Relaxed structures: V(110) on Sn-ended Zr2SnC(0001) (211 MAX structure)

The metal film is strained to fit the substrate, and the learned potential PET-MAD placed it. DFT then relaxed the substrate's upper half and the film's two nearest planes, with the rest of the film rigid.

The substrate's slab alone (10 C, 10 Sn and 20 Zr atoms), relaxed in r2SCAN+rVV10:
40
Lattice="5.0483 -2.9146 0 1.6828 8.7439 0 0 0 32.0831" pbc="T T F"
Zr 1.681 -0.967 5.5
Zr 5.047 -0.967 5.5
Zr 3.364 1.947 5.5
Zr 1.681 4.862 5.5
Zr 5.047 4.862 5.5
C 5.047 -2.91 6.723
C 3.364 0.004 6.723
C 1.681 2.919 6.723
C 5.047 2.919 6.723
C 3.364 5.834 6.723
Zr 3.364 -1.939 7.977
Zr 1.681 0.976 7.977
Zr 5.047 0.976 7.977
Zr 3.364 3.89 7.977
Zr 1.681 6.805 7.977
Sn 1.683 -0.972 10.399
Sn 5.048 -0.972 10.399
Sn 3.366 1.943 10.399
Sn 1.683 4.858 10.399
Sn 5.048 4.858 10.399
Zr 3.366 -1.943 12.805
Zr 1.683 0.972 12.805
Zr 5.048 0.971 12.805
Zr 3.366 3.886 12.805
Zr 1.683 6.801 12.805
C 0 0 14.052
C 3.365 0 14.052
C 1.683 2.914 14.052
C 5.048 2.914 14.052
C 3.365 5.829 14.052
Zr 1.683 -0.971 15.295
Zr 5.048 -0.971 15.295
Zr 3.366 1.943 15.295
Zr 1.683 4.858 15.295
Zr 5.048 4.858 15.295
Sn 1.683 0.97 17.868
Sn 5.048 0.97 17.868
Sn 3.365 3.885 17.868
Sn 1.683 6.799 17.868
Sn 5.048 6.799 17.868

The strained film alone (32 V atoms), relaxed in r2SCAN+rVV10:
32
Lattice="5.0483 -2.9146 0 1.6828 8.7439 0 0 0 32.0831" pbc="T T F"
V 2.862 -1.626 20.185
V 5.176 -0.533 20.185
V 0.338 -0.168 20.185
V 2.652 0.925 20.185
V 4.966 2.018 20.185
V 2.442 3.475 20.185
V 4.755 4.568 20.185
V 2.231 6.025 20.185
V 4.124 -2.354 22.198
V 1.599 -0.897 22.198
V 3.913 0.196 22.198
V 1.389 1.653 22.198
V 3.703 2.746 22.198
V 6.017 3.839 22.198
V 1.179 4.204 22.198
V 3.492 5.297 22.198
V 2.861 -1.625 24.298
V 5.175 -0.532 24.298
V 0.337 -0.168 24.298
V 2.651 0.925 24.298
V 4.965 2.018 24.298
V 2.441 3.475 24.298
V 4.754 4.568 24.298
V 2.23 6.026 24.298
V 4.123 -2.354 26.402
V 1.599 -0.897 26.402
V 3.913 0.196 26.402
V 1.389 1.654 26.402
V 3.703 2.747 26.402
V 6.016 3.84 26.402
V 1.178 4.204 26.402
V 3.492 5.297 26.402
